Relaxed surfaces of Rb3Mn2Cl7 (I4/mmm)

Miller indices refer to the conventional cell with roughly a = 5.1 Å, c = 26.2 Å. A slab's termination, or an adsorbate's site, needn't be the most stable one. Unless it was free, the lattice is the bulk crystal's, which may come from another functional.

A (001) slab (14 Cl, 4 Mn and 6 Rb atoms), relaxed in r2SCAN+rVV10+U:
24
Lattice="7.1135 0 0 0 7.1135 0 0 0 26.0217" pbc="T T F"
Cl 0 0 7.973
Cl 3.557 3.557 7.973
Rb 3.557 0 8.323
Rb 0 3.557 8.323
Mn 0 0 10.449
Mn 3.557 3.557 10.449
Cl 1.778 1.778 10.56
Cl 5.335 1.778 10.56
Cl 1.778 5.335 10.56
Cl 5.335 5.335 10.56
Cl 0 0 13.011
Rb 3.557 0 13.011
Rb 0 3.557 13.011
Cl 3.557 3.557 13.011
Cl 1.778 1.778 15.461
Cl 5.335 1.778 15.461
Cl 1.778 5.335 15.461
Cl 5.335 5.335 15.461
Mn 0 0 15.573
Mn 3.557 3.557 15.573
Rb 3.557 0 17.699
Rb 0 3.557 17.699
Cl 0 0 18.048
Cl 3.557 3.557 18.048

A (101) slab (42 Cl, 12 Mn and 18 Rb atoms), relaxed in r2SCAN+rVV10+U:
72
Lattice="10.06 0 0 -2.515 13.2647 0 0 0 30.7163" pbc="T T F"
Cl -0.008 12.159 7.887
Cl 5.298 1.04 8.227
Cl 9.763 1.026 8.296
Mn 2.658 1.088 8.568
Mn 7.54 1.542 8.84
Cl 2.531 3.416 8.991
Cl 7.519 3.762 9.618
Rb 7.511 6.869 9.704
Rb 2.516 6.623 9.766
Cl 0.028 8.855 9.863
Cl 4.992 9.003 9.86
Rb 2.368 11.324 10.406
Rb 7.702 11.399 10.389
Cl 7.492 0.273 10.907
Cl 2.557 0.534 10.978
Rb 0.065 2.718 11.4
Rb 4.986 2.742 11.479
Cl 5.012 5.962 11.894
Cl 0.02 5.914 11.968
Mn 0.004 8.41 12.287
Mn 5.02 8.457 12.28
Cl 2.511 8.501 12.439
Cl 7.544 8.522 12.437
Cl 0.001 10.903 12.864
Cl 5.028 10.878 12.985
Cl 0.007 0.029 13.366
Cl 5.027 0.028 13.428
Mn 2.522 0.111 13.474
Mn 7.544 0.1 13.451
Cl 7.551 2.561 13.818
Cl 2.517 2.573 13.934
Rb 7.55 5.774 14.398
Rb 2.507 5.788 14.458
Cl 5.022 7.938 14.825
Cl 0.005 8.029 14.836
Rb 2.527 10.401 15.363
Rb 7.533 10.406 15.354
Cl -0.005 12.779 15.881
Cl 5.038 12.869 15.891
Rb 0.008 1.755 16.258
Rb 5.025 1.769 16.318
Cl -0.002 4.969 16.782
Cl 5.024 4.981 16.898
Mn -0.007 7.432 17.242
Mn 5.031 7.442 17.265
Cl 7.548 7.515 17.289
Cl 2.508 7.514 17.35
Cl 5.032 9.93 17.731
Cl -0.001 9.904 17.853
Cl 2.516 12.286 18.279
Cl 7.549 12.306 18.278
Mn 5.04 12.35 18.437
Mn -0.004 12.397 18.429
Cl 2.495 1.629 18.748
Cl 7.563 1.58 18.822
Rb 7.589 4.801 19.237
Rb 2.45 4.824 19.316
Cl -0.042 7.008 19.738
Cl 5.083 7.27 19.809
Rb 2.358 9.408 20.327
Rb 7.692 9.483 20.31
Cl 5.068 11.805 20.856
Cl -0.028 11.953 20.853
Rb 5.064 0.674 21.012
Rb -0.001 0.92 20.951
Cl 5.056 3.781 21.098
Cl -0.016 4.127 21.725
Mn 5.035 6.001 21.876
Mn -0.143 6.455 22.148
Cl 2.812 6.517 22.42
Cl 7.277 6.502 22.489
Cl 0.008 8.648 22.829

A (110) slab (28 Cl, 8 Mn and 12 Rb atoms), relaxed in r2SCAN+rVV10+U:
48
Lattice="7.1135 0 0 -3.5567 13.0241 0 0 0 30.127" pbc="T T F"
Cl 1.93 2.52 8.163
Cl -1.626 10.503 8.163
Cl 6.85 0 9.486
Rb 3.36 0 9.751
Mn 0.204 2.492 9.771
Rb 3.445 4.812 9.838
Rb -0.111 8.211 9.839
Mn 3.761 10.531 9.771
Cl -0.13 4.951 9.886
Cl 3.427 8.072 9.886
Cl 5.213 2.391 11.29
Cl 1.657 10.632 11.29
Cl 1.676 2.326 11.734
Cl -1.881 10.698 11.734
Cl 3.586 5.035 13.239
Cl 0.03 7.989 13.239
Rb 7.057 0 13.326
Mn 3.65 2.537 13.273
Rb 0.039 4.745 13.274
Rb 3.596 8.279 13.274
Mn 0.093 10.487 13.274
Cl 3.635 0 13.398
Cl 5.5 2.522 14.945
Cl 1.943 10.502 14.946
Cl 1.943 2.522 15.181
Cl -1.614 10.502 15.182
Cl 0.079 0 16.729
Rb 3.5 0 16.801
Mn 0.093 2.537 16.853
Rb 3.596 4.745 16.853
Cl 0.03 5.035 16.888
Cl 3.586 7.99 16.888
Rb 0.039 8.279 16.853
Mn 3.65 10.487 16.854
Cl 5.232 2.326 18.393
Cl 1.676 10.698 18.393
Cl 1.657 2.392 18.837
Cl -1.9 10.633 18.837
Cl 3.427 4.952 20.241
Cl -0.13 8.073 20.241
Rb -0.111 4.813 20.288
Rb 3.445 8.212 20.289
Rb 6.917 0 20.376
Mn 3.761 2.493 20.356
Mn 0.204 10.532 20.356
Cl 3.293 0 20.641
Cl 5.487 2.521 21.964
Cl 1.93 10.504 21.964

A (112) slab (28 Cl, 8 Mn and 12 Rb atoms), relaxed in r2SCAN+rVV10+U:
48
Lattice="7.1135 0 0 0 13.5011 0 0 0 30.5639" pbc="T T F"
Rb 3.557 9.768 8.425
Cl 3.557 6.543 8.7
Cl 1.761 12.305 9.138
Cl 5.353 12.305 9.138
Cl 3.557 2.142 9.221
Mn 3.557 4.426 9.683
Rb 0 1.632 10.056
Mn 3.557 12.735 10.682
Cl 1.736 4.553 11.245
Cl 5.378 4.553 11.245
Rb 0 10.886 11.534
Cl 3.557 10.421 11.693
Cl 0 7.702 12.332
Cl 1.841 0.116 12.404
Cl 5.273 0.116 12.404
Rb 3.557 7.281 12.369
Mn 0 5.313 12.905
Cl 0 2.845 13.651
Rb 3.557 2.826 13.657
Mn 0 0.392 14.155
Cl 1.784 5.677 14.658
Cl 5.33 5.677 14.658
Cl 0 11.483 14.793
Rb 3.557 11.762 14.804
Rb 0 8.298 15.76
Cl 3.557 8.577 15.77
Cl 1.773 0.882 15.906
Cl 5.34 0.882 15.906
Mn 3.557 6.167 16.409
Rb 0 3.733 16.906
Cl 3.557 3.714 16.913
Mn 3.557 1.246 17.659
Cl 1.716 6.442 18.16
Cl 5.397 6.442 18.16
Cl 3.557 12.358 18.232
Rb 0 12.779 18.195
Cl 0 9.639 18.871
Rb 3.557 9.174 19.03
Cl 1.821 2.006 19.319
Cl 5.293 2.006 19.319
Mn 0 7.325 19.882
Rb 3.557 4.927 20.507
Mn 0 2.132 20.881
Cl 0 4.417 21.343
Cl 1.796 7.755 21.426
Cl 5.317 7.755 21.426
Cl 0 0.016 21.864
Rb 0 10.292 22.139
